Relaxed structures: Pm-3m KMgF3(100) on Fm-3m Ba2MgWO6(100)

2 cells of KMgF3(100) on 1 of Ba2MgWO6(100), with [01-1] along [011]; the film is strained by +2.2% and +2.2% in the plane and −1.0% along its normal. The learned potential PET-MAD placed the film on the substrate, for up to three pairs of terminations. DFT then relaxed up to 6 Å on each side of the interface, with the rest of the substrate held and the rest of the film rigid, and the same atoms of each slab alone.

The strained slab of Pm-3m KMgF3(100) alone (30 F, 10 K and 10 Mg atoms), relaxed in r2SCAN+rVV10:
50
Lattice="5.7104 0 0 0 5.7104 0 0 0 30.72" pbc="T T F"
F 1.426 1.431 6.509
F 4.283 1.429 6.507
F 1.427 4.283 6.507
F 4.283 4.286 6.509
Mg 0.001 0.002 6.615
Mg 2.857 2.857 6.615
K 2.856 0.003 8.473
F 5.71 0.001 8.538
K 0.002 2.86 8.471
F 2.855 2.857 8.536
Mg 0.001 0 10.499
F 1.428 1.427 10.489
F 4.283 1.426 10.488
Mg 2.856 2.855 10.498
F 1.427 4.282 10.488
F 4.283 4.284 10.489
F 0.001 0 12.455
K 2.856 0 12.455
K 0.001 2.855 12.455
F 2.856 2.855 12.455
Mg 0.001 0 14.411
F 1.428 1.428 14.411
F 4.283 1.428 14.411
Mg 2.856 2.855 14.411
F 1.428 4.283 14.411
F 4.283 4.283 14.411
F 0.001 0 16.367
K 2.856 0 16.367
K 0.001 2.855 16.367
F 2.856 2.855 16.367
Mg 0.001 0 18.323
F 1.428 1.428 18.323
F 4.283 1.428 18.323
Mg 2.856 2.855 18.323
F 1.428 4.283 18.323
F 4.283 4.283 18.323
F 0 0.001 20.287
F 2.855 2.857 20.287
K 5.709 2.854 20.269
K 2.853 5.709 20.269
F 1.429 1.428 22.238
F 4.284 1.429 22.239
F 1.429 4.285 22.239
F 4.284 4.284 22.238
Mg 5.71 0.001 22.259
Mg 2.855 2.856 22.259
K 2.857 0.003 24.111
K 0.002 2.858 24.111
F 5.709 0.003 24.213
F 2.854 2.858 24.213

The interface (10 Ba, 30 F, 10 K, 15 Mg, 30 O and 5 W atoms), relaxed in r2SCAN+rVV10:
100
Lattice="5.7104 0 0 0 5.7104 0 0 0 51.2" pbc="T T F"
O 5.702 5.709 6.595
Ba 2.865 0.004 6.779
Ba 0.002 2.854 6.779
O 2.856 2.852 6.808
Mg 0 0 8.639
O 1.496 1.495 8.733
O 4.215 1.493 8.735
W 2.856 2.856 8.738
O 1.496 4.214 8.732
O 4.217 4.213 8.731
O 2.856 2.855 10.671
Ba 2.857 0.002 10.766
Ba 0 2.856 10.766
O 0.001 5.708 10.859
W 0 0 12.781
O 1.365 1.365 12.781
O 4.346 1.365 12.781
Mg 2.855 2.855 12.781
O 1.365 4.346 12.781
O 4.346 4.346 12.781
O 0 0 14.711
Ba 2.855 0 14.8
Ba 0 2.855 14.8
O 2.855 2.855 14.888
Mg 0 0 16.818
O 1.49 1.49 16.818
O 4.22 1.49 16.818
W 2.855 2.855 16.818
O 1.49 4.22 16.818
O 4.22 4.22 16.818
O 2.855 2.855 18.749
Ba 2.855 0 18.837
Ba 0 2.855 18.837
O 0 0 18.926
Mg 2.855 2.855 20.823
W 0 0 20.863
O 1.364 1.364 20.857
O 4.347 1.364 20.857
O 1.364 4.347 20.857
O 4.347 4.347 20.857
O 0 0 22.791
Ba 2.855 0 22.904
Ba 0 2.855 22.903
O 2.856 2.856 22.92
W 2.856 2.856 24.773
Mg 0 0 24.943
O 1.515 1.515 24.887
O 4.196 1.515 24.887
O 1.515 4.196 24.887
O 4.196 4.196 24.887
F 0 0.001 26.913
K 2.855 0.001 26.907
K 0 2.855 26.907
F 2.855 2.856 26.907
Mg 0 0.001 28.869
F 1.433 1.432 28.877
F 4.279 1.433 28.877
Mg 2.856 2.856 28.898
F 1.432 4.279 28.877
F 4.279 4.279 28.876
F 0.001 0.001 30.836
K 2.856 0.001 30.84
K 0.001 2.856 30.841
F 2.856 2.856 30.847
Mg 0.001 0.001 32.804
F 1.428 1.428 32.804
F 4.284 1.428 32.804
Mg 2.856 2.856 32.804
F 1.428 4.284 32.804
F 4.284 4.284 32.804
F 0.001 0.001 34.76
K 2.856 0.001 34.76
K 0.001 2.856 34.76
F 2.856 2.856 34.76
Mg 0.001 0.001 36.716
F 1.428 1.428 36.716
F 4.284 1.428 36.716
Mg 2.856 2.856 36.716
F 1.428 4.284 36.716
F 4.284 4.284 36.716
F 0.001 0.001 38.672
K 2.856 0.001 38.672
K 0.001 2.856 38.672
F 2.856 2.856 38.672
Mg 0.004 0.001 40.629
F 1.427 1.429 40.637
F 4.282 1.425 40.639
Mg 2.859 2.856 40.629
F 1.427 4.28 40.639
F 4.282 4.284 40.637
F 0.001 0.002 42.589
K 2.854 0.001 42.648
F 2.856 2.857 42.589
K 5.709 2.856 42.648
Mg 0 0.001 44.512
Mg 2.855 2.857 44.512
F 1.426 1.43 44.615
F 4.28 1.427 44.615
F 1.424 4.282 44.615
F 4.281 4.286 44.615

The strained slab of Pm-3m KMgF3(100) alone (30 F, 10 K and 10 Mg atoms), relaxed in r2SCAN+rVV10:
50
Lattice="5.7104 0 0 0 5.7104 0 0 0 30.72" pbc="T T F"
F 0.002 0.002 6.511
F 2.857 2.857 6.511
K 2.859 0.002 6.613
K 0.004 2.857 6.613
Mg 0.003 0.001 8.46
F 1.431 1.429 8.488
F 4.285 1.429 8.488
Mg 2.858 2.857 8.46
F 1.43 4.284 8.488
F 4.286 4.284 8.488
F 0.003 0.001 10.437
F 2.858 2.856 10.437
K 2.859 0.002 10.452
K 0.003 2.857 10.452
Mg 0.003 0.001 12.4
F 1.431 1.428 12.4
F 4.286 1.428 12.4
Mg 2.859 2.856 12.4
F 1.431 4.284 12.4
F 4.286 4.284 12.4
F 0.003 0.001 14.356
K 2.859 0.001 14.356
K 0.003 2.856 14.356
F 2.859 2.856 14.356
Mg 0.003 0.001 16.312
F 1.431 1.428 16.312
F 4.286 1.428 16.312
Mg 2.859 2.856 16.312
F 1.431 4.284 16.312
F 4.286 4.284 16.312
F 0.003 0.001 18.268
K 2.859 0.001 18.268
K 0.003 2.856 18.268
F 2.859 2.856 18.268
Mg 0.007 0.001 20.225
F 1.43 1.429 20.233
F 4.285 1.425 20.235
Mg 2.862 2.856 20.225
F 1.429 4.28 20.235
F 4.285 4.285 20.233
F 0.004 0.002 22.185
K 2.857 0.001 22.244
K 0.001 2.856 22.244
F 2.859 2.857 22.185
Mg 0.002 0.002 24.108
Mg 2.858 2.857 24.108
F 1.429 1.431 24.211
F 4.282 1.427 24.211
F 1.427 4.282 24.211
F 4.284 4.286 24.211

The interface (10 Ba, 30 F, 10 K, 15 Mg, 30 O and 5 W atoms), relaxed in r2SCAN+rVV10:
100
Lattice="5.7104 0 0 0 5.7104 0 0 0 51.2" pbc="T T F"
O 5.702 5.709 6.525
Ba 2.865 0.004 6.709
Ba 0.002 2.854 6.708
O 2.856 2.852 6.737
Mg 0 0 8.569
O 1.496 1.495 8.663
O 4.215 1.493 8.665
W 2.856 2.856 8.668
O 1.496 4.214 8.662
O 4.217 4.213 8.661
O 2.856 2.855 10.6
Ba 2.857 0.002 10.696
Ba 0 2.856 10.696
O 0.001 5.708 10.788
W 0 0 12.71
O 1.365 1.365 12.71
O 4.346 1.365 12.71
Mg 2.855 2.855 12.71
O 1.365 4.346 12.71
O 4.346 4.346 12.71
O 0 0 14.64
Ba 2.855 0 14.729
Ba 0 2.855 14.729
O 2.855 2.855 14.818
Mg 0 0 16.748
O 1.49 1.49 16.748
O 4.22 1.49 16.748
W 2.855 2.855 16.748
O 1.49 4.22 16.748
O 4.22 4.22 16.748
O 2.855 2.855 18.678
Ba 2.855 0 18.767
Ba 0 2.855 18.767
O 0 0 18.856
Mg 2.856 2.855 20.749
W 0 0.001 20.789
O 1.362 1.363 20.776
O 4.347 1.365 20.798
O 1.363 4.347 20.799
O 4.348 4.349 20.776
O 0 0.002 22.724
Ba 2.856 0.002 22.846
Ba 0 2.858 22.846
O 2.855 2.856 22.843
O 1.523 1.525 24.681
W 2.855 2.857 24.691
O 4.187 4.19 24.68
Mg 5.709 0.002 24.818
O 4.192 1.52 24.969
O 1.519 4.195 24.968
F 0.001 0.004 26.83
F 2.856 2.859 26.866
Mg 4.305 1.411 27.04
Mg 1.408 4.308 27.039
F 2.857 0.004 27.2
F 0.001 2.86 27.201
K 1.433 1.433 28.982
F 4.285 1.431 28.994
F 1.426 4.292 28.994
K 4.282 4.287 28.987
F 0 0.007 30.948
F 2.856 2.862 30.947
F 2.856 0.006 30.961
Mg 4.284 1.434 30.956
F 0 2.862 30.961
Mg 1.428 4.29 30.956
K 1.428 1.434 32.917
F 4.283 1.434 32.917
F 1.428 4.29 32.917
K 4.283 4.29 32.917
F 0 0.007 34.873
F 2.855 0.007 34.873
Mg 4.283 1.434 34.873
F 0 2.862 34.873
F 2.855 2.862 34.873
Mg 1.428 4.29 34.873
K 1.428 1.434 36.828
F 4.283 1.434 36.828
F 1.428 4.29 36.828
K 4.283 4.29 36.828
F 0 0.007 38.784
F 2.855 0.007 38.784
Mg 4.283 1.434 38.784
F 0 2.862 38.784
F 2.855 2.862 38.784
Mg 1.428 4.29 38.784
K 1.425 1.433 40.731
F 4.282 1.436 40.748
F 1.427 4.291 40.748
K 4.281 4.288 40.731
F 0.001 0.009 42.701
F 2.856 0.007 42.7
Mg 4.282 1.435 42.72
F 0.001 2.863 42.7
F 2.856 2.864 42.701
Mg 1.427 4.29 42.72
K 1.429 1.437 44.572
K 4.285 4.293 44.572
F 4.281 1.437 44.675
F 1.426 4.292 44.675
